Relaxed structures from a DFT study of these cases:
- an O vacancy with added 2 H near the interface of amorphous HfO2 on amorphous InGa3Zn2O8
- an O vacancy near the interface of amorphous HfO2 on amorphous InGa3Zn2O8

They can include metastable forms and reference structures, such as a clean host or a free molecule. Learned potentials proposed many of the starting structures, and made any amorphous part.

A periodic cell (Ga30H2Hf40In10O159Zn20), relaxed in HSE06:
261
Lattice="11 0 0 0 11 0 0 0 25.96" pbc="T T T"
O 6.306 8.384 -0.002
Ga 0.865 4.829 0.205
O 0.615 1.313 0.353
Ga 1.819 9.313 0.536
O 4.293 10.986 0.643
O 4.507 5.734 0.724
O 0.625 7.946 0.745
O 10.259 5.803 0.945
O 3.471 8.455 0.893
Zn 4.752 1.892 0.972
In 9.696 2.456 1.059
O 7.689 9.964 1.318
Zn 7.262 0.854 1.692
O 1.831 5.501 1.679
O 7.185 5.865 1.675
Zn 7.105 7.961 1.769
In 9.778 9.853 1.793
O 1.015 10.339 1.881
Ga 1.383 1.304 2.089
O 3.139 2.033 2.142
O 6.21 2.616 2.125
Zn 5.719 4.58 2.087
Ga 4.515 9.772 2.066
O 0.575 3.049 2.338
Ga 0.5 6.766 2.255
O 9.097 7.814 2.255
O 9.339 0.88 2.423
In 3.456 6.786 2.433
O 8.867 3.714 2.532
Ga 8.901 5.59 2.481
Zn 2.637 3.846 2.674
O 5.237 8.09 2.823
O 5.753 0.062 2.973
O 1.69 7.861 3.128
O 4.233 4.937 3.348
O 3.326 10.162 3.412
O 10.574 5.791 3.536
Zn 7.545 2.83 3.621
Zn 4.011 0.999 3.664
Ga 1.489 9.677 3.672
Ga 0.176 4.076 3.854
O 10.309 9.675 3.922
O 1.178 0.779 3.995
O 8.136 6.14 4.17
In 10.09 0.825 4.431
In 9.082 7.991 4.414
Ga 6.744 10.669 4.444
O 1.904 4.294 4.522
O 7.124 8.911 4.62
Ga 5.471 7.92 4.666
O 3.485 6.965 4.812
O 8.009 1.013 4.85
O 10.268 2.958 4.984
O 6.568 3.623 5.038
Ga 3.441 5.125 5.107
O 3.669 1.949 5.239
Ga 7.195 5.263 5.42
O 1.665 9.392 5.528
O 5.872 6.478 5.68
O 5.918 0.238 5.982
In 1.889 1.251 5.979
Zn 5.018 2.957 6.098
Ga 2.818 8.119 6.051
O 4.618 8.76 6.293
O 10.84 0.3 6.417
O 9.765 7.949 6.361
Zn 0.088 9.303 6.644
Ga 7.487 1.158 6.704
Ga 10.4 3.445 6.756
O 4.02 4.58 6.769
O 10.637 5.224 7.026
O 8.01 5.269 7.074
Ga 4.779 10.42 7.131
O 0.965 2.598 7.311
O 3.073 0.075 7.372
O 9.003 2.316 7.388
Zn 5.714 7.296 7.379
O 6.282 2.344 7.488
Ga 9.223 6.622 7.501
O 2.103 7.505 7.617
O 8.333 10.768 7.705
Ga 9.954 0.682 7.993
Zn 1.006 5.928 8.079
O 7.453 7.689 8.184
In 7.508 3.782 8.457
O 0.533 9.785 8.579
Ga 4.101 4.709 8.693
O 5.808 10.454 8.662
Ga 7.543 9.456 8.824
O 4.568 6.825 8.865
Ga 2.259 10.429 8.897
Zn 1.687 2.626 9.019
O 3.752 2.883 9.049
Zn 5.487 1.654 9.101
O 10.34 6.896 9.07
O 5.899 4.744 9.313
Ga 2.898 7.514 9.348
O 2.407 5.513 9.434
O 9.278 4.161 9.524
O 3.533 9.298 9.581
O 10.214 1.142 9.707
Ga 10.879 8.666 9.919
O 2.024 0.803 10.036
O 9.091 9.218 10.041
O 7.311 2.312 10.085
In 6.306 6.631 10.116
Ga 9.735 5.687 10.421
Ga 9.104 2.456 10.461
O 6.58 8.864 10.474
O 1.454 7.813 10.558
Ga 5.02 10.023 10.601
O 4.988 0.923 10.792
O 1.376 3.22 10.816
O 8.251 6.591 10.976
Zn 0.473 0.472 11.133
In 3.315 2.204 11.136
Ga 1.94 4.978 11.302
Ga 8.188 8.415 11.439
O 3.676 4.264 11.541
O 0.033 5.348 11.648
Zn 6.377 2.152 11.839
O 0.177 9.588 11.778
H 9.151 10.727 11.836
O 5.5 6.564 12.007
H 8.53 0.053 12.194
O 4.63 9.446 12.3
In 10.516 3.02 12.36
Ga 1.203 8.095 12.471
Ga 4.976 4.952 12.592
O 7.178 0.748 12.775
O 2.11 6.364 12.778
O 3.179 1.22 12.932
O 0.314 1.134 13.016
Zn 5.843 8.175 13.145
O 5.913 3.495 13.178
O 7.795 8.468 13.168
O 10.652 7.48 13.426
Zn 10.307 10.416 13.435
O 1.236 3.696 13.492
Zn 3.546 10.355 13.501
O 9.635 4.259 13.812
Hf 0.22 5.554 13.85
O 2.236 8.671 13.998
Hf 1.903 1.966 14.231
O 4.279 5.259 14.315
Zn 9.066 7.805 14.499
Hf 7.213 0.768 14.642
Hf 3.219 6.933 14.642
O 5.037 7.85 14.897
O 8.836 10.63 14.865
O 0.258 10.384 15.133
O 5.517 1.785 15.292
Hf 5.195 3.744 15.293
O 1.633 5.798 15.305
O 2.993 10.928 15.298
O 8.612 2.147 15.391
O 5.988 10.334 15.427
O 3.111 2.997 15.565
O 10.04 5.91 15.628
Hf 8.877 4.169 15.714
O 6.987 4.839 15.682
O 0.76 1.79 15.907
Hf 10.019 0.756 16.133
O 8.056 7.884 16.103
Hf 1.582 9.383 16.122
Hf 4.555 0.4 16.527
Hf 6.199 8.589 16.468
O 2.812 7.697 16.56
O 0.027 8.041 16.802
O 10.969 3.964 16.972
Hf 0.598 6.082 17.029
Hf 1.862 2.955 17.239
O 5.254 3.948 17.301
O 5.475 7.065 17.633
O 9.999 10.326 17.593
O 8.44 4.226 17.704
O 4.789 9.643 17.669
O 6.034 1.075 17.784
Hf 9.131 8.425 17.808
O 2.21 10.181 17.8
O 3.5 1.729 17.906
O 9.574 1.766 17.914
Hf 6.777 5.43 17.898
O 2.131 4.837 17.996
O 7.385 9.504 18.047
Hf 3.655 7.982 18.451
O 1.055 1.754 18.722
O 8.2 6.752 18.678
Hf 5.273 2.696 18.923
Hf 10.07 3.578 18.856
O 10.739 5.704 18.883
O 1.684 7.507 19.033
Hf 10.149 0.407 19.291
Hf 2.656 0.435 19.398
Hf 6.547 10.911 19.38
O 6.172 4.572 19.598
O 10.115 8.331 19.598
O 3.837 6.327 19.667
O 6.959 1.99 19.907
Hf 1.772 5.597 19.92
O 4.637 0.87 20.05
O 3.371 9.358 20.053
O 8.87 4.443 20.234
O 0.827 10.653 20.166
O 8.449 10.749 20.182
O 0.731 3.891 20.311
Hf 9.439 6.416 20.427
O 9.882 2.046 20.5
O 4.14 3.377 20.475
Hf 0.918 8.679 20.572
O 6.199 9.727 21.038
O 2.344 1.549 21.194
Hf 4.71 5.258 21.241
Hf 7.591 3.282 21.304
O 0.394 6.711 21.286
O 8.073 7.639 21.333
Hf 0.563 2.325 21.544
O 2.644 5.552 21.757
Hf 4.386 9.006 21.874
Hf 8.179 9.567 21.868
O 5.295 7.147 22.006
O 10.318 9.441 21.966
Hf 4.187 1.968 22.057
O 6.599 4.874 22.077
O 2.295 8.38 22.136
O 9.107 5.635 22.426
O 6.195 2.132 22.528
O 4.198 10.921 22.533
O 4.204 3.946 22.932
Hf 7.25 6.64 22.944
O 8.652 2.826 22.973
O 0.452 3.486 23.143
Hf 1.629 6.714 23.095
O 0.432 0.933 23.241
O 7.28 8.656 23.535
O 8.726 10.719 23.523
Hf 10.721 10.135 23.781
Hf 9.623 4.387 23.91
O 3.163 1.68 24.047
O 0.315 8.161 23.958
O 4.291 8.891 24.011
Hf 7.086 2.187 24.406
O 3.118 6.346 24.405
O 0.316 5.766 24.528
O 5.804 5.949 24.477
Hf 3.917 10.824 24.558
O 6.071 0.281 24.662
Hf 1.257 2.185 24.663
O 8.533 6.439 24.693
Hf 4.132 4.48 24.812
O 1.908 10.24 24.93
O 8.055 3.855 25.151
Hf 7.516 9.967 25.16
O 5.416 3 25.4
Hf 10.194 7.337 25.407
Hf 4.661 7.441 25.36
O 10.68 3.481 25.528
O 2.329 3.81 25.487
O 9.642 9.392 25.541
Zn 7.203 5.438 25.795
O 8.193 1.227 25.865

A periodic cell (Ga30Hf40In10O160Zn20), relaxed in r2SCAN:
260
Lattice="11 0 0 0 11 0 0 0 25.96" pbc="T T T"
Ga 0.944 4.908 0.161
O 0.685 1.428 0.439
Ga 1.896 9.376 0.534
O 4.421 10.949 0.62
O 4.616 5.745 0.743
O 0.623 8.072 0.821
Zn 4.908 1.848 0.941
O 10.362 5.855 0.941
O 3.519 8.452 0.887
In 9.767 2.436 1.024
O 7.772 9.958 1.325
O 1.927 5.602 1.624
Zn 7.373 0.847 1.728
O 7.29 5.85 1.715
Zn 7.198 7.958 1.766
In 9.856 9.833 1.835
O 1.098 10.391 1.903
Zn 5.818 4.551 2.048
O 3.271 1.964 2.073
O 6.324 2.61 2.115
Ga 4.61 9.774 2.069
Ga 1.48 1.33 2.161
Zn 2.773 3.847 2.284
Ga 0.577 6.814 2.277
O 9.154 7.78 2.327
In 3.563 6.8 2.416
O 9.43 0.887 2.468
O 0.907 3.161 2.547
O 8.991 3.695 2.485
Ga 9.015 5.565 2.537
O 5.378 8.105 2.778
O 5.846 0.067 2.962
O 1.765 7.876 3.213
O 4.218 4.75 3.273
O 3.412 10.165 3.424
Zn 7.684 2.857 3.606
O 10.709 5.783 3.553
Zn 4.125 1.013 3.663
Ga 1.543 9.716 3.682
O 1.216 0.758 4.044
O 10.367 9.657 3.979
Ga 0.427 4.149 4.055
O 8.3 6.011 4.291
Ga 6.816 10.648 4.446
In 10.136 0.793 4.535
In 9.16 7.93 4.487
O 3.747 6.905 4.632
Ga 5.603 7.863 4.638
O 7.22 8.894 4.656
O 8.068 0.98 4.921
O 10.344 2.969 5
O 6.715 3.558 5.055
O 1.87 4.702 5.144
Ga 3.702 5.024 5.066
O 3.669 2.038 5.161
O 1.721 9.43 5.539
Ga 7.35 5.163 5.589
O 6.034 6.425 5.667
Ga 2.871 8.06 5.771
O 5.852 0.271 5.89
In 1.966 1.182 6.007
Zn 5.172 2.78 6.066
O 4.651 8.7 6.214
O 9.84 7.839 6.439
O 10.835 0.264 6.621
O 4.327 4.463 6.71
Zn 0.13 9.257 6.69
Ga 7.445 1.089 6.75
Ga 10.45 3.315 6.809
Ga 4.757 10.363 7.045
Zn 1.618 5.264 7.075
O 1.109 2.615 7.229
O 10.697 5.072 7.215
O 2.205 7.198 7.225
O 8.054 5.189 7.322
Zn 5.741 7.224 7.348
O 3.083 0.047 7.399
O 9.07 2.302 7.547
O 6.324 2.289 7.565
Ga 9.452 6.433 7.554
O 8.285 10.704 7.693
Ga 9.841 0.627 8.203
O 7.252 7.708 8.399
Ga 4.269 4.446 8.647
O 0.627 9.467 8.609
O 5.735 10.438 8.564
In 7.657 3.537 8.724
O 4.576 6.546 8.746
O 2.422 4.846 8.817
Ga 2.965 7.357 8.917
Ga 7.321 9.486 8.88
Ga 2.214 10.431 8.919
Zn 1.792 2.726 8.991
Zn 5.426 1.363 9.25
O 3.869 2.648 9.191
O 9.948 6.974 9.281
O 3.371 9.121 9.502
O 5.973 4.558 9.555
Ga 0.27 8.155 9.882
O 1.815 0.825 10.006
O 9.876 0.961 10.001
O 7.143 1.88 10.088
O 1.683 6.966 10.133
In 6.216 6.609 10.158
O 8.478 9.764 10.332
O 0.637 3.463 10.361
O 8.706 4.165 10.507
Ga 1.535 5.081 10.618
O 6.073 8.731 10.648
Ga 9.402 5.871 10.71
O 4.648 0.572 10.878
Ga 4.554 9.766 10.871
Ga 8.229 0.653 11.023
Zn 0.316 0.189 11.143
In 3.232 2.041 11.25
O 7.986 6.818 11.357
O 0.416 9.226 11.39
O 3.06 4.237 11.471
Zn 7.046 3.234 11.589
O 10.962 5.732 11.618
Ga 7.606 8.877 11.754
In 10.186 3.079 11.895
O 5.126 6.533 11.954
O 7.256 10.659 12.39
O 8.311 1.97 12.48
Ga 4.351 5.004 12.47
O 0.012 1.278 12.634
O 4.028 9.273 12.554
O 5.727 3.78 12.824
Ga 0.849 8.337 12.921
O 1.902 6.781 13.031
O 2.748 1.246 13.086
Zn 5.371 8.031 13.201
O 0.815 3.783 13.288
O 9.214 4.712 13.434
Zn 7.846 6.15 13.392
O 7.356 8.082 13.442
O 10.279 7.643 13.613
Hf 0.2 5.633 13.76
Zn 3.223 10.476 13.751
Hf 7.183 0.76 14.121
Hf 1.192 1.997 14.182
O 4.114 5.289 14.337
O 1.81 8.93 14.392
Zn 8.945 8.63 14.584
O 5.392 1.898 14.836
Hf 3.019 7.085 14.776
O 8.702 10.598 14.853
Hf 5.465 3.935 14.978
O 7.123 5.05 15.078
O 4.855 7.933 15.055
O 10.43 2.604 15.178
O 1.649 5.703 15.307
O 6.019 10.495 15.292
O 0.526 0.318 15.373
O 8.018 2.122 15.365
Hf 8.982 4.04 15.477
O 2.487 2.715 15.615
O 10.188 5.68 15.611
O 3.107 10.698 15.674
Hf 9.683 0.939 16.029
O 7.99 7.902 16.168
Hf 4.67 0.693 16.338
Hf 1.296 9.68 16.331
Hf 6.168 8.789 16.448
O 2.553 7.75 16.682
O 10.892 8.064 16.714
O 5.473 4.013 17.011
Hf 0.671 6.158 16.995
O 0.198 3.967 17.188
Hf 2.008 3.132 17.434
O 8.449 4.372 17.431
O 10.242 10.39 17.465
O 5.475 7.237 17.614
O 6.124 1.234 17.697
O 4.869 9.854 17.73
Hf 6.843 5.671 17.794
Hf 9.143 8.513 17.8
O 9.483 1.84 17.879
O 3.632 1.856 17.948
O 2.339 5.047 18.036
O 7.488 9.717 17.956
O 2.178 10.04 18.058
Hf 3.616 8.201 18.428
O 1.105 1.651 18.582
O 8.237 6.876 18.695
Hf 5.403 2.871 18.794
Hf 10.019 3.669 18.785
O 10.775 5.814 18.869
O 1.68 7.633 19.131
Hf 10.248 0.479 19.201
Hf 6.598 0.044 19.308
Hf 2.775 0.485 19.403
O 6.104 4.851 19.39
O 10.142 8.475 19.6
O 3.874 6.579 19.727
O 7.046 2.178 19.84
Hf 1.813 5.724 19.922
O 4.77 0.983 20.046
O 8.809 4.575 20.11
O 3.446 9.511 20.126
O 8.522 10.858 20.149
O 0.81 3.915 20.199
O 0.85 10.828 20.309
O 9.925 2.155 20.435
O 4.275 3.478 20.403
Hf 9.503 6.495 20.413
Hf 0.948 8.816 20.61
O 6.271 9.788 20.974
O 2.451 1.667 21.146
Hf 4.781 5.374 21.142
Hf 7.755 3.31 21.329
O 0.421 6.797 21.326
O 8.141 7.689 21.342
Hf 0.634 2.371 21.494
O 2.703 5.589 21.744
Hf 8.217 9.641 21.826
Hf 4.48 9.07 21.864
Hf 4.317 2.047 21.979
O 6.681 4.919 21.951
O 5.382 7.198 22.049
O 10.348 9.456 22.004
O 2.371 8.451 22.145
O 9.162 5.598 22.385
O 6.328 2.178 22.506
O 4.302 10.994 22.52
O 4.31 3.996 22.883
Hf 7.307 6.666 22.924
O 8.805 2.81 22.985
O 0.568 3.519 23.121
Hf 1.722 6.781 23.076
O 0.492 0.978 23.245
O 7.32 8.702 23.508
O 8.752 10.79 23.506
Hf 10.75 10.193 23.783
Hf 9.722 4.421 23.898
O 3.25 1.76 24.039
O 0.446 8.244 24.012
O 4.346 8.945 24.026
Hf 7.2 2.189 24.393
O 3.2 6.354 24.402
O 0.391 5.822 24.495
O 5.891 5.945 24.475
Hf 4 10.892 24.541
O 6.152 0.322 24.655
Hf 1.348 2.204 24.666
O 8.616 6.492 24.671
Hf 4.235 4.478 24.764
O 1.976 10.371 24.965
O 8.133 3.897 25.118
Hf 7.572 9.971 25.15
Hf 4.73 7.463 25.339
O 5.521 3.007 25.383
Hf 10.273 7.386 25.401
O 10.772 3.532 25.527
O 2.427 3.843 25.538
O 9.675 9.425 25.519
Zn 7.304 5.482 25.811
O 8.288 1.236 25.876
O 6.401 8.364 25.941
